Relaxed structures from a DFT study of these cases:
- methoxo(methyl)bis(methylcyclopentadienyl)hafnium adsorbed on a full inhibitor layer of (dimethylamino)trimethylsilane (bound by SiMe3(NMe2) → SiC5H14N* + ½ H2; 2.0 per nm²) on bare W(110)
- the reaction Hf(MeCp)2Me(OMe) → C14H19HfO* + H* (by C-H scission; Hf(MeCp)2Me(OMe) = methoxo(methyl)bis(methylcyclopentadienyl)hafnium) at a full inhibitor layer of (dimethylamino)trimethylsilane (bound by SiMe3(NMe2) → SiC5H14N* + ½ H2; 2.0 per nm²) on bare W(110)
- the reaction Hf(MeCp)2Me(OMe) → Hf(MeCp)2(OMe)* + Me* (Hf(MeCp)2Me(OMe) = methoxo(methyl)bis(methylcyclopentadienyl)hafnium) at a full inhibitor layer of (dimethylamino)trimethylsilane (bound by SiMe3(NMe2) → SiC5H14N* + ½ H2; 2.0 per nm²) on bare W(110)
- the reaction [C5H14NSi]* + Hf(MeCp)2Me(OMe) → Me* + [C5H14NSi]Hf(MeCp)2(OMe)* (Hf(MeCp)2Me(OMe) = methoxo(methyl)bis(methylcyclopentadienyl)hafnium) at a full inhibitor layer of (dimethylamino)trimethylsilane (bound by SiMe3(NMe2) → SiC5H14N* + ½ H2; 2.0 per nm²) on bare W(110)
- methoxo(methyl)bis(methylcyclopentadienyl)hafnium adsorbed on a full inhibitor layer of (dimethylamino)trimethylsilane (bound by SiMe3(NMe2) → SiC5H14N* + ½ H2; 2.0 per nm²), less one molecule per cell, on bare W(110)
- the reaction Hf(MeCp)2Me(OMe) → Hf(MeCp)2(OMe)* + Me* (Hf(MeCp)2Me(OMe) = methoxo(methyl)bis(methylcyclopentadienyl)hafnium) at a full inhibitor layer of (dimethylamino)trimethylsilane (bound by SiMe3(NMe2) → SiC5H14N* + ½ H2; 2.0 per nm²), less one molecule per cell, on bare W(110)

They can include metastable forms and reference structures, such as a clean host or a free molecule. Learned potentials proposed many of the starting structures, and made any amorphous part.

A slab (C29H62HfN3OSi3W84), relaxed in r2SCAN+rVV10 with the first 42 atoms held:
183
Lattice="12.9382 0 0 -5.9863 11.47 0 0 0 30" pbc="T T F"
W 3.862 0.273 6
W 11.586 0.819 6
W 6.373 1.365 6
W 1.159 1.912 6
W 8.883 2.458 6
W 3.669 3.004 6
W -1.545 3.55 6
W 6.179 4.096 6
W 0.965 4.643 6
W 8.69 5.189 6
W 3.476 5.735 6
W -1.738 6.281 6
W 5.986 6.827 6
W 0.772 7.374 6
W 8.497 7.92 6
W 3.283 8.466 6
W -1.931 9.012 6
W 5.793 9.558 6
W 0.579 10.104 6
W -4.635 10.651 6
W 3.09 11.197 6
W 0 0 8.235
W 7.724 0.546 8.235
W 2.51 1.092 8.235
W 10.235 1.639 8.235
W 5.021 2.185 8.235
W -0.193 2.731 8.235
W 7.531 3.277 8.235
W 2.317 3.823 8.235
W 10.042 4.37 8.235
W 4.828 4.916 8.235
W -0.386 5.462 8.235
W 7.338 6.008 8.235
W 2.124 6.554 8.235
W -3.09 7.101 8.235
W 4.635 7.647 8.235
W -0.579 8.193 8.235
W 7.145 8.739 8.235
W 1.931 9.285 8.235
W -3.283 9.832 8.235
W 4.441 10.378 8.235
W -0.772 10.924 8.235
W 3.865 0.27 10.473
W 11.589 0.816 10.471
W 6.367 1.375 10.458
W 1.164 1.899 10.49
W 8.878 2.468 10.476
W 3.662 2.984 10.467
W -1.539 3.565 10.454
W 6.183 4.116 10.475
W 0.956 4.631 10.479
W 8.682 5.189 10.486
W 3.469 5.725 10.471
W -1.75 6.267 10.468
W 5.981 6.833 10.472
W 0.774 7.375 10.491
W 8.487 7.906 10.477
W 3.279 8.468 10.484
W -1.928 9.01 10.462
W 5.814 9.561 10.458
W 0.584 10.104 10.485
W -4.619 10.657 10.474
W 3.072 11.184 10.462
W 10.216 1.655 12.546
W 5.065 2.176 12.596
W 4.813 4.914 12.602
W 2.127 6.554 12.648
W -3.091 7.084 12.615
W 4.601 7.66 12.607
W -0.583 8.196 12.613
W 7.128 8.771 12.613
W -3.293 9.812 12.595
W 4.42 10.359 12.615
W -0.736 10.911 12.609
W -0.002 0.023 12.72
W 7.75 0.51 12.66
W -0.215 2.678 12.661
W 7.558 3.265 12.661
W 2.291 3.797 12.655
W 10.011 4.38 12.728
W -0.4 5.402 12.661
W 7.312 6.05 12.744
W 2.558 1.095 12.759
W 1.883 9.218 12.824
C 9.4 0.323 14.281
C 1.333 5.283 14.354
H 4.252 10.985 14.479
C -0.235 1.293 14.619
H 9.922 1.214 14.708
H -0.257 2.435 14.69
H 7.964 3.264 14.714
C 8.991 3.767 14.655
H 1.771 4.303 14.704
H 0.259 5.223 14.707
H 1.8 6.057 14.987
H 11.753 1.02 15.096
N 7.189 6.01 15.147
H -1.625 11.019 15.097
N 2.712 0.858 15.195
H 4.526 1.941 15.238
H 9.601 3.032 15.196
H 5.105 5.674 15.168
H -2.791 7.294 15.15
H -3.193 10.199 15.206
H 6.08 4.2 15.325
H 7.877 7.998 15.332
N 2.05 9.415 15.268
H 3.042 7.557 15.442
H 6.116 7.813 15.368
H 6.072 0.628 15.469
H 4.111 8.946 15.474
H -0.049 9.529 15.538
H 3.105 2.912 15.583
C 6.014 5.247 15.624
H 0.619 7.9 15.594
C -2.614 11.06 15.562
Si 8.724 5.246 15.734
C 7.062 7.374 15.701
Si 2.372 11.149 15.695
C 3.558 1.939 15.752
C 3.145 8.575 15.819
Si 1.031 0.883 15.89
C -2.886 6.545 15.948
C 0.794 8.938 15.892
H 7.297 9.984 15.887
H -1.917 6.042 16.003
C 6.843 0.611 16.232
H 7.146 1.649 16.409
H 5.92 5.315 16.715
C -5.404 10.712 16.663
H -2.49 10.974 16.654
H 3.729 1.788 16.826
H 3.01 5.467 16.801
H 7.079 7.363 16.803
H 1.297 3.148 16.933
H -3.054 7.082 16.889
H 3.118 8.56 16.914
H 0.856 8.988 16.99
H 4.456 10.756 17.059
H 6.448 0.21 17.171
C 3.477 11.211 17.22
C 0.978 2.158 17.265
H 0.303 4.985 17.31
H -4.64 10.296 17.323
H 6.633 10.872 17.263
H 9.621 0.794 17.479
C 8.444 4.651 17.506
H -0.093 6.689 17.478
H -0.061 2.242 17.6
H 7.74 3.819 17.587
C 2.92 5.869 17.801
H 9.404 4.302 17.901
H 5.355 3.118 17.953
C 0.317 5.824 18.006
H 1.582 1.898 18.139
H 3.019 10.729 18.088
H 8.104 5.452 18.171
H 5.025 6.41 18.322
C 1.696 6.122 18.493
C 3.982 6.401 18.592
H -0.359 5.594 18.83
C 5.093 3.152 19.001
H 3.72 1.405 19.229
C 4.239 2.239 19.679
C 2.023 6.72 19.726
Hf 3.099 4.454 19.768
H 6.24 4.899 19.758
C 3.433 6.883 19.808
H -0.48 3.126 19.962
C 5.564 4.082 19.952
O 1.442 3.692 20.398
H 1.312 6.977 20.5
H 3.976 7.352 20.614
C 0.11 3.568 20.774
C 4.164 2.607 21.038
H -0.329 4.543 21.023
C 4.951 3.789 21.205
H 2.56 1.338 21.667
H 0.016 2.92 21.653
C 3.38 1.912 22.1
H 5.152 4.284 22.144
H 4.014 1.223 22.665
H 2.952 2.625 22.807

A slab (C15H42N3Si3W84), relaxed in r2SCAN+rVV10 with the first 42 atoms held:
147
Lattice="12.9382 0 0 -5.9863 11.47 0 0 0 25" pbc="T T F"
W 3.862 0.273 6
W 11.586 0.819 6
W 6.373 1.365 6
W 1.159 1.912 6
W 8.883 2.458 6
W 3.669 3.004 6
W -1.545 3.55 6
W 6.179 4.096 6
W 0.965 4.643 6
W 8.69 5.189 6
W 3.476 5.735 6
W -1.738 6.281 6
W 5.986 6.827 6
W 0.772 7.374 6
W 8.497 7.92 6
W 3.283 8.466 6
W -1.931 9.012 6
W 5.793 9.558 6
W 0.579 10.104 6
W -4.635 10.651 6
W 3.09 11.197 6
W 0 0 8.235
W 7.724 0.546 8.235
W 2.51 1.092 8.235
W 10.235 1.639 8.235
W 5.021 2.185 8.235
W -0.193 2.731 8.235
W 7.531 3.277 8.235
W 2.317 3.823 8.235
W 10.042 4.37 8.235
W 4.828 4.916 8.235
W -0.386 5.462 8.235
W 7.338 6.008 8.235
W 2.124 6.554 8.235
W -3.09 7.101 8.235
W 4.635 7.647 8.235
W -0.579 8.193 8.235
W 7.145 8.739 8.235
W 1.931 9.285 8.235
W -3.283 9.832 8.235
W 4.441 10.378 8.235
W -0.772 10.924 8.235
W 3.867 0.27 10.473
W 11.589 0.819 10.481
W 6.368 1.374 10.458
W 1.159 1.898 10.491
W 8.883 2.464 10.481
W 3.662 2.989 10.466
W -1.537 3.559 10.46
W 6.185 4.115 10.47
W 0.957 4.633 10.475
W 8.684 5.188 10.487
W 3.475 5.731 10.462
W -1.746 6.267 10.472
W 5.981 6.833 10.473
W 0.778 7.38 10.484
W 8.485 7.907 10.474
W 3.279 8.468 10.482
W -1.933 9.01 10.459
W 5.813 9.561 10.457
W 0.582 10.104 10.488
W -4.621 10.662 10.475
W 3.072 11.181 10.463
W 10.218 1.653 12.561
W 5.075 2.175 12.592
W 2.311 3.815 12.612
W 4.801 4.913 12.6
W -0.404 5.431 12.637
W 2.116 6.539 12.625
W -3.105 7.087 12.617
W 4.601 7.667 12.607
W -0.596 8.175 12.617
W 7.127 8.776 12.611
W -3.29 9.819 12.595
W 4.423 10.356 12.617
W -0.745 10.908 12.614
W 0.006 0.039 12.722
W 7.75 0.498 12.665
W -0.184 2.735 12.681
W 7.557 3.265 12.66
W 9.998 4.382 12.729
W 7.307 6.05 12.747
W 2.568 1.09 12.762
W 1.877 9.218 12.812
C 9.405 0.265 14.295
H 4.283 10.944 14.476
C -0.222 1.31 14.617
C 8.964 3.751 14.647
H 9.902 1.157 14.75
H -0.27 2.451 14.7
H 7.94 3.241 14.709
H 11.77 1.013 15.088
H 5.09 5.72 15.134
N 7.183 6.021 15.145
N 2.736 1.05 15.184
H 4.433 2.313 15.195
H 9.578 3.013 15.179
H -2.761 7.217 15.226
N 1.895 9.329 15.217
H -1.455 11.435 15.195
H 6.179 7.871 15.343
H 7.945 7.978 15.33
H -2.9 10.422 15.333
H 2.902 3.163 15.405
H 6.039 4.239 15.37
H 2.495 7.317 15.425
H 3.83 8.476 15.43
H -0.184 9.721 15.413
H 0.264 8.012 15.471
H 6.328 0.969 15.55
C 5.981 5.298 15.625
C -2.449 11.365 15.646
C 3.447 2.256 15.673
C 7.101 7.392 15.692
Si 2.397 11.019 15.691
Si 8.691 5.211 15.756
C 2.812 8.302 15.78
C 0.558 9.019 15.787
H -5.163 9.963 15.802
Si 1.06 0.941 15.889
C -2.882 6.462 16.013
H -1.927 5.932 16.07
C 7.011 0.637 16.329
C -5.224 10.711 16.592
H 7.504 1.526 16.739
H 5.862 5.412 16.71
H -2.339 11.371 16.742
H 3.59 2.214 16.762
H 7.103 7.385 16.792
H 2.786 8.313 16.877
H 0.585 9.052 16.886
H 4.452 10.271 16.938
H 1.016 3.204 16.969
H -3.046 6.988 16.961
H 6.698 10.689 16.995
H 6.455 0.164 17.142
C 3.566 10.869 17.159
C 0.913 2.169 17.302
H 9.887 0.407 17.427
H -4.537 10.443 17.397
H 7.594 3.772 17.513
C 8.341 4.568 17.495
H -0.09 2.059 17.727
H 9.271 4.157 17.901
H 3.082 10.444 18.042
H 1.629 1.995 18.109
H 8.014 5.354 18.182

A slab (C29H62HfN3OSi3W84, net moment 1 μB), relaxed in r2SCAN+rVV10 with the first 42 atoms held:
183
Lattice="12.9382 0 0 -5.9863 11.47 0 0 0 30" pbc="T T F"
W 3.862 0.273 6
W 11.586 0.819 6
W 6.373 1.365 6
W 1.159 1.912 6
W 8.883 2.458 6
W 3.669 3.004 6
W -1.545 3.55 6
W 6.179 4.096 6
W 0.965 4.643 6
W 8.69 5.189 6
W 3.476 5.735 6
W -1.738 6.281 6
W 5.986 6.827 6
W 0.772 7.374 6
W 8.497 7.92 6
W 3.283 8.466 6
W -1.931 9.012 6
W 5.793 9.558 6
W 0.579 10.104 6
W -4.635 10.651 6
W 3.09 11.197 6
W 0 0 8.235
W 7.724 0.546 8.235
W 2.51 1.092 8.235
W 10.235 1.639 8.235
W 5.021 2.185 8.235
W -0.193 2.731 8.235
W 7.531 3.277 8.235
W 2.317 3.823 8.235
W 10.042 4.37 8.235
W 4.828 4.916 8.235
W -0.386 5.462 8.235
W 7.338 6.008 8.235
W 2.124 6.554 8.235
W -3.09 7.101 8.235
W 4.635 7.647 8.235
W -0.579 8.193 8.235
W 7.145 8.739 8.235
W 1.931 9.285 8.235
W -3.283 9.832 8.235
W 4.441 10.378 8.235
W -0.772 10.924 8.235
W 3.864 0.27 10.474
W 11.589 0.816 10.472
W 6.366 1.375 10.458
W 1.164 1.899 10.491
W 8.878 2.467 10.476
W 3.662 2.984 10.467
W -1.539 3.564 10.453
W 6.183 4.116 10.475
W 0.956 4.631 10.479
W 8.683 5.189 10.486
W 3.469 5.725 10.471
W -1.75 6.267 10.468
W 5.981 6.833 10.471
W 0.774 7.375 10.491
W 8.487 7.906 10.477
W 3.279 8.468 10.483
W -1.929 9.01 10.463
W 5.814 9.561 10.458
W 0.584 10.104 10.485
W -4.619 10.657 10.475
W 3.072 11.183 10.462
W 10.215 1.654 12.547
W 5.064 2.177 12.596
W 4.813 4.914 12.602
W 2.127 6.554 12.646
W -3.091 7.083 12.615
W 4.601 7.661 12.606
W -0.584 8.196 12.613
W 7.127 8.772 12.613
W -3.293 9.812 12.596
W 4.42 10.359 12.616
W -0.737 10.911 12.609
W -0.003 0.024 12.72
W 7.749 0.509 12.659
W -0.215 2.678 12.661
W 7.559 3.265 12.661
W 2.29 3.797 12.654
W 10.012 4.379 12.727
W -0.4 5.402 12.661
W 7.312 6.05 12.744
W 2.557 1.096 12.762
W 1.882 9.218 12.823
C 9.396 0.32 14.283
C 1.335 5.282 14.353
H 4.246 10.981 14.482
C -0.237 1.299 14.62
H 9.916 1.209 14.717
H -0.25 2.44 14.692
H 7.965 3.263 14.713
C 8.993 3.765 14.653
H 1.77 4.301 14.703
H 0.26 5.223 14.705
H 1.802 6.053 14.989
H 11.748 1.032 15.095
N 7.192 6.008 15.142
H -1.631 11.023 15.106
N 2.703 0.86 15.199
H 4.513 1.951 15.24
H 9.602 3.029 15.194
H 5.108 5.669 15.161
H -2.783 7.288 15.15
H -3.197 10.201 15.208
H 6.085 4.196 15.323
H 7.878 7.997 15.328
N 2.039 9.409 15.256
H 3.034 7.553 15.439
H 6.117 7.809 15.37
H 6.06 0.635 15.45
H 4.1 8.945 15.475
H -0.062 9.519 15.519
H 3.089 2.914 15.592
C 6.017 5.244 15.619
H 0.609 7.892 15.588
C -2.621 11.061 15.567
Si 8.726 5.243 15.734
C 7.065 7.371 15.699
Si 2.356 11.142 15.688
C 3.546 1.943 15.757
C 3.132 8.572 15.815
Si 1.023 0.88 15.896
C -2.884 6.541 15.95
C 0.781 8.932 15.879
H 7.281 9.983 15.87
H -1.915 6.037 16.015
C 6.827 0.609 16.217
H 7.135 1.644 16.402
H 5.92 5.315 16.709
C -5.417 10.703 16.652
H -2.501 10.975 16.659
H 3.722 1.79 16.83
H 3.068 5.444 16.816
H 7.086 7.359 16.8
H -3.057 7.082 16.888
H 3.098 8.557 16.91
H 1.288 3.135 16.962
H 0.84 8.988 16.977
H 4.429 10.754 17.07
H 6.425 0.207 17.152
C 3.445 11.2 17.222
C 0.967 2.142 17.282
H 0.376 5.026 17.268
H -4.656 10.28 17.31
H 6.62 10.862 17.253
H 9.574 0.783 17.487
C 8.442 4.647 17.504
H -0.078 6.703 17.536
H -0.073 2.225 17.615
H 7.739 3.816 17.585
C 2.976 5.886 17.799
H 9.402 4.299 17.901
H 5.376 3.164 17.96
C 0.374 5.826 18.008
H 2.981 10.71 18.082
H 1.567 1.873 18.155
H 8.101 5.448 18.166
H 5.081 6.437 18.311
C 1.753 6.148 18.483
C 4.036 6.436 18.575
H -0.276 5.527 18.831
C 5.133 3.179 19.013
H 3.731 1.453 19.224
C 4.269 2.271 19.682
C 2.077 6.782 19.699
Hf 3.155 4.504 19.811
H 6.311 4.898 19.788
C 3.485 6.953 19.773
C 5.627 4.085 19.975
H -0.418 3.173 20.082
O 1.499 3.775 20.482
H 1.366 7.056 20.467
H 4.028 7.441 20.568
C 0.178 3.631 20.881
C 4.216 2.616 21.049
H -0.275 4.599 21.131
C 5.031 3.773 21.227
H 2.591 1.371 21.673
H 0.107 2.987 21.766
C 3.431 1.915 22.107
H 5.239 4.257 22.17
H 4.055 1.198 22.647
H 3.029 2.621 22.836

A slab (C29H62HfN3OSi3W84), relaxed in r2SCAN+rVV10 with the first 42 atoms held:
183
Lattice="12.9382 0 0 -5.9863 11.47 0 0 0 30" pbc="T T F"
W 3.862 0.273 6
W 11.586 0.819 6
W 6.373 1.365 6
W 1.159 1.912 6
W 8.883 2.458 6
W 3.669 3.004 6
W -1.545 3.55 6
W 6.179 4.096 6
W 0.965 4.643 6
W 8.69 5.189 6
W 3.476 5.735 6
W -1.738 6.281 6
W 5.986 6.827 6
W 0.772 7.374 6
W 8.497 7.92 6
W 3.283 8.466 6
W -1.931 9.012 6
W 5.793 9.558 6
W 0.579 10.104 6
W -4.635 10.651 6
W 3.09 11.197 6
W 0 0 8.235
W 7.724 0.546 8.235
W 2.51 1.092 8.235
W 10.235 1.639 8.235
W 5.021 2.185 8.235
W -0.193 2.731 8.235
W 7.531 3.277 8.235
W 2.317 3.823 8.235
W 10.042 4.37 8.235
W 4.828 4.916 8.235
W -0.386 5.462 8.235
W 7.338 6.008 8.235
W 2.124 6.554 8.235
W -3.09 7.101 8.235
W 4.635 7.647 8.235
W -0.579 8.193 8.235
W 7.145 8.739 8.235
W 1.931 9.285 8.235
W -3.283 9.832 8.235
W 4.441 10.378 8.235
W -0.772 10.924 8.235
W 5.818 9.546 10.442
W 3.868 0.245 10.478
W 11.586 0.818 10.473
W 6.363 1.372 10.472
W 1.139 1.927 10.455
W 8.872 2.448 10.485
W 3.666 2.988 10.465
W -1.546 3.563 10.482
W 6.175 4.102 10.472
W 0.954 4.645 10.463
W 8.673 5.174 10.493
W 3.473 5.725 10.456
W -1.764 6.282 10.468
W 5.987 6.822 10.464
W 0.769 7.389 10.482
W 8.51 7.929 10.501
W 3.286 8.464 10.468
W -1.924 9.022 10.479
W 0.595 10.11 10.476
W -4.618 10.668 10.489
W 3.07 11.182 10.464
W 10.282 1.645 12.602
W 5.039 2.182 12.631
W 2.285 3.885 12.629
W 4.802 4.898 12.602
W 2.162 6.591 12.599
W -3.101 7.086 12.635
W 4.622 7.65 12.615
W -0.56 8.179 12.622
W 7.123 8.733 12.573
W 4.441 10.334 12.576
W 0.004 0.005 12.656
W 7.774 0.485 12.661
W 2.481 1.157 12.665
W -0.225 2.751 12.678
W 7.543 3.251 12.715
W 9.986 4.34 12.684
W -0.398 5.448 12.679
W 7.301 6.022 12.747
W -0.766 10.911 12.673
W 1.908 9.218 12.789
W -3.263 9.836 12.905
H -1.351 6.853 13.741
C 9.434 0.224 14.261
C 0.525 3.966 14.424
H 4.299 10.88 14.427
C 3.995 0.858 14.469
H 0.351 5.121 14.479
H 12.55 0.392 14.645
H 1.664 3.981 14.591
C -1.897 10.804 14.632
H 10.006 1.113 14.666
C 8.643 3.588 14.659
C 2.582 1.214 14.771
H 9.6 4.188 14.79
C -4.165 11.437 14.756
H 4.741 1.508 14.95
C -3.269 10.263 14.999
H 8.888 2.632 15.132
N 7.451 6.189 15.112
H 9.561 6.357 15.053
H 8.687 7.906 15.12
N 2.202 9.24 15.222
H -1.075 10.378 15.204
H 5.081 4.002 15.318
H 3.178 7.373 15.263
H 4.272 8.763 15.269
C -5.567 11.383 15.282
H 2.323 2.052 15.406
H 5.39 6.523 15.404
H 6.395 7.986 15.42
H 6.714 1.162 15.513
C 8.701 6.88 15.496
H 7.064 10.366 15.521
H 0.923 7.618 15.581
H 0.107 9.168 15.562
H 11.359 1.848 15.707
C 6.341 6.939 15.735
C 3.328 8.382 15.664
Si 2.508 10.967 15.698
Si 7.511 4.516 15.793
C 1.014 8.665 15.881
H -1.752 5.613 15.959
H 2.798 4.353 16.089
H 0.332 0.544 16.173
Si -0.107 3.768 16.209
C 5.776 3.942 16.16
C 6.996 0.433 16.274
H 5.795 2.905 16.502
H -1.87 7.854 16.536
H 0.152 11.257 16.457
C 11.607 2.406 16.607
H -0.247 6.202 16.642
H 8.831 6.903 16.582
C -0.947 5.366 16.651
H 6.409 6.902 16.83
H 3.38 8.326 16.76
H 10.682 2.849 16.987
H 5.389 4.543 16.988
H 1.103 8.716 16.976
H 4.655 10.561 16.964
C 2.479 4.324 17.132
H 7.228 0.951 17.21
Hf -3.341 9.981 17.21
C 3.656 10.94 17.192
N 1.245 3.579 17.305
H 4.629 0.953 17.356
H 11.976 1.704 17.357
H 2.018 1.538 17.451
C 8.274 4.578 17.52
H 9.328 4.856 17.522
H 2.397 5.366 17.489
C -1.933 8.329 17.524
H 9.753 0.496 17.552
O 7.952 9.096 17.65
H 3.279 3.843 17.708
H -1.37 5.31 17.658
H -0.915 8.513 17.864
C 3.913 0.5 18.024
H 8.193 3.576 17.958
H 3.246 10.348 18.017
C 2.527 0.803 18.062
H 5.955 8.915 18.092
H 7.74 5.258 18.191
H -2.372 7.585 18.199
C 6.939 8.803 18.562
H 0.226 10.406 18.607
C 0.887 3.558 18.718
H -0.035 2.999 18.882
H 7.032 7.77 18.917
C -1.794 11.016 19.037
C 1.951 0.041 19.101
H 0.745 4.573 19.121
H 1.68 3.075 19.301
H 0.904 0.036 19.368
H 6.981 9.465 19.434
C -0.453 10.511 19.453
C -3.019 10.728 19.686
H -0.53 9.544 19.95
H 0.011 11.209 20.156
H -3.145 10.005 20.481

A slab (C29H62HfN3OSi3W84), relaxed in r2SCAN+rVV10 with the first 42 atoms held:
183
Lattice="12.9382 0 0 -5.9863 11.47 0 0 0 30" pbc="T T F"
W 3.862 0.273 6
W 11.586 0.819 6
W 6.373 1.365 6
W 1.159 1.912 6
W 8.883 2.458 6
W 3.669 3.004 6
W -1.545 3.55 6
W 6.179 4.096 6
W 0.965 4.643 6
W 8.69 5.189 6
W 3.476 5.735 6
W -1.738 6.281 6
W 5.986 6.827 6
W 0.772 7.374 6
W 8.497 7.92 6
W 3.283 8.466 6
W -1.931 9.012 6
W 5.793 9.558 6
W 0.579 10.104 6
W -4.635 10.651 6
W 3.09 11.197 6
W 0 0 8.235
W 7.724 0.546 8.235
W 2.51 1.092 8.235
W 10.235 1.639 8.235
W 5.021 2.185 8.235
W -0.193 2.731 8.235
W 7.531 3.277 8.235
W 2.317 3.823 8.235
W 10.042 4.37 8.235
W 4.828 4.916 8.235
W -0.386 5.462 8.235
W 7.338 6.008 8.235
W 2.124 6.554 8.235
W -3.09 7.101 8.235
W 4.635 7.647 8.235
W -0.579 8.193 8.235
W 7.145 8.739 8.235
W 1.931 9.285 8.235
W -3.283 9.832 8.235
W 4.441 10.378 8.235
W -0.772 10.924 8.235
W 5.819 9.546 10.442
W 3.868 0.245 10.48
W 11.585 0.818 10.473
W 6.363 1.372 10.473
W 1.137 1.928 10.454
W 8.871 2.448 10.486
W 3.665 2.988 10.464
W -1.547 3.564 10.481
W 6.175 4.102 10.473
W 0.954 4.646 10.463
W 8.673 5.174 10.492
W 3.474 5.726 10.455
W -1.765 6.282 10.468
W 5.988 6.822 10.465
W 0.769 7.389 10.482
W 8.511 7.929 10.501
W 3.287 8.465 10.468
W -1.923 9.022 10.479
W 0.594 10.109 10.476
W -4.618 10.668 10.49
W 3.068 11.182 10.464
W 10.28 1.645 12.602
W 5.037 2.182 12.632
W 2.286 3.885 12.627
W 4.801 4.898 12.602
W 2.162 6.589 12.596
W -3.101 7.086 12.635
W 4.624 7.65 12.614
W -0.561 8.18 12.623
W 7.126 8.735 12.575
W 4.441 10.334 12.576
W 0.001 0.005 12.656
W 7.773 0.485 12.667
W 2.48 1.156 12.659
W -0.227 2.753 12.678
W 7.543 3.249 12.716
W 9.986 4.342 12.682
W -0.398 5.45 12.68
W 7.3 6.021 12.749
W -0.767 10.911 12.674
W 1.908 9.217 12.784
W -3.26 9.837 12.911
H -1.353 6.852 13.742
C 9.437 0.223 14.263
C 0.525 3.969 14.424
H 4.313 10.88 14.418
C 3.981 0.879 14.471
H 0.361 5.126 14.476
H 12.554 0.428 14.647
H 1.664 3.978 14.591
C -1.897 10.827 14.642
H 10.012 1.108 14.67
C 8.665 3.588 14.651
C 2.569 1.229 14.768
H 9.61 4.205 14.784
C -4.172 11.452 14.756
H 4.722 1.546 14.938
C -3.273 10.282 15.001
H 8.923 2.636 15.123
N 7.441 6.172 15.117
H 9.548 6.369 15.061
H 8.654 7.903 15.136
H 3.132 7.328 15.248
H 4.262 8.691 15.244
N 2.208 9.222 15.217
H -1.083 10.421 15.245
H 5.074 4.028 15.332
C -5.575 11.394 15.279
H 2.299 2.08 15.381
H 5.375 6.473 15.416
H 6.359 7.949 15.443
C 8.682 6.876 15.507
H 0.856 7.654 15.547
H 7.048 10.375 15.497
H 6.315 0.59 15.623
C 3.313 8.333 15.647
H 0.122 9.248 15.599
H 11.336 1.879 15.735
C 6.32 6.899 15.749
Si 2.548 10.936 15.705
Si 7.518 4.495 15.784
C 1.005 8.684 15.879
H -1.771 5.606 15.954
C 5.792 3.885 16.144
H 2.75 4.541 16.083
H 0.328 0.538 16.182
Si -0.1 3.782 16.212
C 7.05 0.342 16.383
H 5.819 2.818 16.372
H -1.898 7.869 16.515
C 11.631 2.413 16.637
C -0.957 5.375 16.642
H -0.268 6.22 16.616
H 8.81 6.895 16.593
H 3.373 8.276 16.742
H 7.406 1.272 16.838
H 6.391 6.854 16.843
H 4.729 10.52 16.902
H 5.429 4.399 17.04
H 1.118 8.694 16.974
H 10.729 2.853 17.071
C 2.429 4.489 17.125
Hf -3.379 9.981 17.207
C 3.735 10.889 17.167
H 0.6 11.217 17.171
H 12.027 1.688 17.349
N 1.268 3.63 17.296
H 2.189 1.593 17.38
H 9.841 0.438 17.544
C 8.279 4.556 17.514
H 9.334 4.832 17.514
H 2.247 5.519 17.478
C -1.95 8.343 17.504
H 4.749 0.799 17.55
O 7.914 9.082 17.623
H 3.267 4.087 17.706
H -1.37 5.325 17.653
H -0.93 8.563 17.813
C 2.579 0.826 18.035
H 8.196 3.557 17.957
H 3.354 10.278 17.991
C 3.931 0.413 18.14
H 5.922 8.861 18.068
H 7.747 5.24 18.181
H -2.346 7.59 18.195
C 6.906 8.803 18.545
C 0.929 3.562 18.712
H 0.053 2.935 18.877
C 1.836 0.111 19
H 7.029 7.792 18.952
H 0.076 10.232 18.987
H 0.717 4.558 19.133
H 0.769 0.186 19.156
C -1.959 10.915 19.175
H 1.761 3.13 19.279
H 6.921 9.511 19.383
C -0.715 10.311 19.735
C -3.264 10.727 19.69
H -0.9 9.312 20.132
H -3.53 10.019 20.464
H -0.331 10.93 20.55
